Relaxed crystal structures

TaW2MoB4 (Pmm2), relaxed in r2SCAN:
{"group": "Pmm2", "cell": {"a": 3.091, "b": 3.191, "c": 8.549}, "sites": [["Ta", "1a", 0, 0, 0], ["W", "1c", 0.5, 0, 0.2927], ["W", "1d", 0.5, 0.5, 0.7869], ["Mo", "1b", 0, 0.5, 0.501], ["B", "1a", 0, 0, 0.7054], ["B", "1b", 0, 0.5, 0.208], ["B", "1c", 0.5, 0, 0.584], ["B", "1d", 0.5, 0.5, 0.0903]]}

TaRh2B2 (P31), relaxed in r2SCAN:
{"group": "P3_1", "cell": {"a": 4.709, "c": 8.788}, "sites": [["Ta", "3a", 0.1504, 0.1512, 0], ["Rh", "3a", 0.8141, 0.4846, 0.9353], ["Rh", "3a", 0.4893, 0.8138, 0.8756], ["B", "3a", 0.6355, 0.0824, 0.0981], ["B", "3a", 0.6231, 0.7075, 0.0977]]}

TaCo2B2 (P31), relaxed in r2SCAN:
{"group": "P3_1", "cell": {"a": 4.455, "c": 8.403}, "sites": [["Ta", "3a", 0.1511, 0.1502, 0], ["Co", "3a", 0.8149, 0.486, 0.9343], ["Co", "3a", 0.4874, 0.8132, 0.8745], ["B", "3a", 0.6241, 0.0857, 0.0941], ["B", "3a", 0.6137, 0.6928, 0.0948]]}

TaIr2B2 (Cc), relaxed in r2SCAN:
{"group": "Cc", "cell": {"a": 8.149, "b": 4.757, "c": 6.069, "beta": 102.5}, "sites": [["Ta", "4a", 0, 0.8871, 0], ["Ir", "4a", 0.6542, 0.8869, 0.905], ["Ir", "4a", 0.3071, 0.8859, 0.8147], ["B", "4a", 0.9889, 0.371, 0.1504], ["B", "4a", 0.8016, 0.1935, 0.1458]]}

TaRu2B2 (P31), relaxed in r2SCAN:
{"group": "P3_1", "cell": {"a": 4.811, "c": 8.399}, "sites": [["Ta", "3a", 0.1448, 0.1375, 0], ["Ru", "3a", 0.7972, 0.4632, 0.9332], ["Ru", "3a", 0.4672, 0.8006, 0.8682], ["B", "3a", 0.6336, 0.0668, 0.0923], ["B", "3a", 0.6319, 0.7047, 0.0955]]}

Ta3Ru4Rh2B6 (P1), relaxed in r2SCAN:
{"group": "P1", "cell": {"a": 4.801, "b": 4.8, "c": 8.455, "alpha": 89.88, "beta": 89.87, "gamma": 120.22}, "sites": [["Ta", "1a", 0.146, 0.141, 0], ["Ta", "1a", 0.8583, 0.0012, 0.3342], ["Ta", "1a", 0.9965, 0.8498, 0.6678], ["Ru", "1a", 0.8011, 0.4682, 0.9324], ["Rh", "1a", 0.5331, 0.3313, 0.2652], ["Rh", "1a", 0.6683, 0.1971, 0.6017], ["Ru", "1a", 0.4715, 0.7978, 0.8713], ["Ru", "1a", 0.2015, 0.6684, 0.203], ["Ru", "1a", 0.328, 0.5243, 0.5336], ["B", "1a", 0.6368, 0.0695, 0.0917], ["B", "1a", 0.9342, 0.5634, 0.4262], ["B", "1a", 0.4363, 0.3704, 0.7589], ["B", "1a", 0.6332, 0.7066, 0.0956], ["B", "1a", 0.2984, 0.9221, 0.4288], ["B", "1a", 0.0769, 0.3709, 0.7627]]}

Ta3Co2Ru4B6 (P1), relaxed in r2SCAN:
{"group": "P1", "cell": {"a": 4.675, "b": 4.674, "c": 8.426, "alpha": 89.96, "beta": 89.95, "gamma": 120.22}, "sites": [["Ta", "1a", 0.146, 0.141, 0], ["Ta", "1a", 0.8446, 0.0013, 0.3331], ["Ta", "1a", 0.9901, 0.8383, 0.6636], ["Ru", "1a", 0.8065, 0.4726, 0.9329], ["Co", "1a", 0.522, 0.3261, 0.2586], ["Co", "1a", 0.6684, 0.1909, 0.5986], ["Ru", "1a", 0.475, 0.804, 0.8596], ["Ru", "1a", 0.1876, 0.6612, 0.2077], ["Ru", "1a", 0.3291, 0.5138, 0.526], ["B", "1a", 0.6259, 0.0683, 0.0923], ["B", "1a", 0.9006, 0.546, 0.4253], ["B", "1a", 0.4384, 0.3523, 0.753], ["B", "1a", 0.6261, 0.6968, 0.097], ["B", "1a", 0.2987, 0.9392, 0.4282], ["B", "1a", 0.0643, 0.3551, 0.7544]]}

Ta2Ru3RhB4 (P1), relaxed in PBE:
{"group": "P1", "cell": {"a": 4.798, "b": 4.783, "c": 5.808, "alpha": 100.32, "beta": 99.91, "gamma": 60.84}, "sites": [["Ta", "1a", 0.107, 0.893, 0], ["Ta", "1a", 0.8859, 0.1173, 0.5002], ["Ru", "1a", 0.752, 0.5542, 0.8958], ["Rh", "1a", 0.5528, 0.7561, 0.3997], ["Ru", "1a", 0.4012, 0.2092, 0.8073], ["Ru", "1a", 0.2007, 0.4123, 0.3008], ["B", "1a", 0.6211, 0.3503, 0.1397], ["B", "1a", 0.3479, 0.6207, 0.6402], ["B", "1a", 0.6083, 0.9935, 0.1382], ["B", "1a", 0.9925, 0.6119, 0.6387]]}

TaMoRu4B4 (P1), relaxed in PBE:
{"group": "P1", "cell": {"a": 4.794, "b": 4.776, "c": 5.747, "alpha": 99.83, "beta": 100.37, "gamma": 60.59}, "sites": [["Ta", "1a", 0.112, 0.89, 0], ["Mo", "1a", 0.8899, 0.0997, 0.4925], ["Ru", "1a", 0.7549, 0.543, 0.8954], ["Ru", "1a", 0.5658, 0.7398, 0.3943], ["Ru", "1a", 0.4104, 0.1961, 0.7923], ["Ru", "1a", 0.2103, 0.4004, 0.3104], ["B", "1a", 0.6139, 0.3437, 0.1367], ["B", "1a", 0.3457, 0.6296, 0.6392], ["B", "1a", 0.611, 0.9827, 0.1343], ["B", "1a", 0.9919, 0.6102, 0.6397]]}

Ta2Ru3RhB4 (P1), relaxed in r2SCAN:
{"group": "P1", "cell": {"a": 4.78, "b": 4.76, "c": 5.78, "alpha": 100.38, "beta": 99.94, "gamma": 60.79}, "sites": [["Ta", "1a", 0.107, 0.893, 0], ["Ta", "1a", 0.8851, 0.1186, 0.4997], ["Ru", "1a", 0.7511, 0.5548, 0.895], ["Rh", "1a", 0.5524, 0.7571, 0.3993], ["Ru", "1a", 0.4009, 0.2103, 0.8061], ["Ru", "1a", 0.2005, 0.4139, 0.2996], ["B", "1a", 0.6205, 0.3515, 0.139], ["B", "1a", 0.3477, 0.6219, 0.6395], ["B", "1a", 0.6069, 0.9941, 0.1372], ["B", "1a", 0.9917, 0.6127, 0.6379]]}

Ta3Ru4Ir2B6 (P1), relaxed in r2SCAN:
{"group": "P1", "cell": {"a": 4.837, "b": 4.815, "c": 8.427, "alpha": 89.92, "beta": 89.94, "gamma": 120.1}, "sites": [["Ta", "1a", 0.146, 0.141, 0], ["Ta", "1a", 0.8641, 0.0062, 0.3332], ["Ta", "1a", 0.9977, 0.8559, 0.6665], ["Ru", "1a", 0.7996, 0.4653, 0.9321], ["Ru", "1a", 0.5449, 0.3377, 0.2667], ["Ru", "1a", 0.6684, 0.2077, 0.5983], ["Ru", "1a", 0.4739, 0.8022, 0.8678], ["Ir", "1a", 0.2035, 0.674, 0.1992], ["Ir", "1a", 0.3297, 0.5267, 0.5367], ["B", "1a", 0.635, 0.0673, 0.09], ["B", "1a", 0.9415, 0.5683, 0.4237], ["B", "1a", 0.4345, 0.3665, 0.7598], ["B", "1a", 0.6262, 0.7019, 0.0931], ["B", "1a", 0.304, 0.9267, 0.4288], ["B", "1a", 0.0755, 0.3717, 0.7643]]}

Ta5GeB2 (I4/mcm), relaxed in PBE:
{"group": "I4/mcm", "cell": {"a": 6.275, "c": 11.673}, "sites": [["Ta", "4c", 0, 0, 0], ["Ta", "16l", 0.1656, 0.6656, 0.137], ["Ge", "4a", 0, 0, 0.25], ["B", "8h", 0.3796, 0.8796, 0]]}

Ta3Ru4Rh2B6 (P1), relaxed in PBE:
{"group": "P1", "cell": {"a": 4.823, "b": 4.836, "c": 8.47, "alpha": 89.68, "beta": 90.13, "gamma": 120}, "sites": [["Ta", "1a", 0.146, 0.141, 0], ["Ta", "1a", 0.8603, 0.0031, 0.3343], ["Ta", "1a", 0.9941, 0.8534, 0.6685], ["Ru", "1a", 0.7979, 0.4652, 0.9352], ["Ru", "1a", 0.5369, 0.3315, 0.2654], ["Rh", "1a", 0.6658, 0.2011, 0.5988], ["Ru", "1a", 0.4709, 0.8, 0.8686], ["Rh", "1a", 0.1992, 0.6699, 0.2042], ["Ru", "1a", 0.3287, 0.5267, 0.5337], ["B", "1a", 0.6323, 0.0639, 0.0914], ["B", "1a", 0.9321, 0.5672, 0.426], ["B", "1a", 0.4348, 0.3722, 0.7596], ["B", "1a", 0.6294, 0.7027, 0.0951], ["B", "1a", 0.2945, 0.9245, 0.4306], ["B", "1a", 0.0769, 0.3755, 0.7625]]}
